Relaxed point defects in ZnHfN2 (Pna21)

Each is one defect in a periodic cell, named by the atoms that it adds and removes. Nearby atoms may have rearranged, and its site needn't be the most stable one. Unless it was free, the lattice is the bulk crystal's, which may come from another functional.

One Hf vacancy (Hf15N32Zn16, net moment 2 μB), relaxed in r2SCAN:
63
Lattice="-5.9691 -6.7785 5.2882 11.9381 0 0 11.9381 13.557 0" pbc="T T T"
Zn 15.582 5.97 0.008
Hf 12.498 7.643 0.024
Zn 18.449 10.985 0
Zn 6.144 4.245 0.051
Zn 12.57 4.432 0.07
Zn 15.591 12.316 0.096
N 18.331 7.526 1.823
N 3.465 -0.883 2.035
N 9.374 -0.869 2.025
N 6.461 0.857 2.033
N 3.444 2.544 1.975
N 9.51 2.485 1.978
N 0.577 -2.619 2.056
N 6.47 -2.521 2.074
N 6.396 4.29 2.068
N 12.407 4.301 2.061
N 9.43 5.925 2.07
N 15.481 5.944 2.103
Zn 8.325 7.59 2.068
N 12.42 7.598 2.091
N 9.4 9.332 2.078
N 15.444 9.362 2.065
Hf -0.471 -0.813 2.154
Zn 17.495 9.252 2.224
Hf 8.414 4.189 2.463
Hf 5.454 -0.834 2.613
Zn 2.509 0.838 2.63
Zn 8.486 0.815 2.647
N 12.481 0.871 2.611
Zn 5.455 2.569 2.632
Hf 14.407 4.266 2.587
Zn 14.459 7.615 2.65
Hf 8.432 -2.508 2.693
Zn 11.476 2.573 2.655
Hf 11.378 5.948 2.691
Zn 11.43 9.358 2.682
Hf 2.473 -2.567 2.766
Hf 5.473 5.987 2.868
N -0.526 -0.965 4.409
N 8.483 4.185 4.542
N 14.4 4.17 4.626
N 2.536 -5.891 4.698
N -0.673 -4.299 4.721
N 5.531 -0.818 4.666
N 8.477 0.821 4.702
N 5.505 2.496 4.678
N 7.135 -4.89 4.84
N 5.974 -4.468 4.8
N 2.712 -2.715 4.81
N 8.552 -2.509 4.785
N 2.617 0.813 4.8
Hf 12.438 0.754 4.826
N 11.397 2.582 4.77
N 11.46 5.99 4.76
N 5.439 5.886 4.949
Hf 3.799 -4.404 5.249
Hf -2.696 -4.334 5.247
Hf 0.549 -5.847 5.28
Zn 3.553 -0.913 5.283
Hf 3.551 2.546 5.285
Hf 9.454 2.511 5.273
Zn 6.503 4.215 5.261
Zn 15.387 5.892 5.256
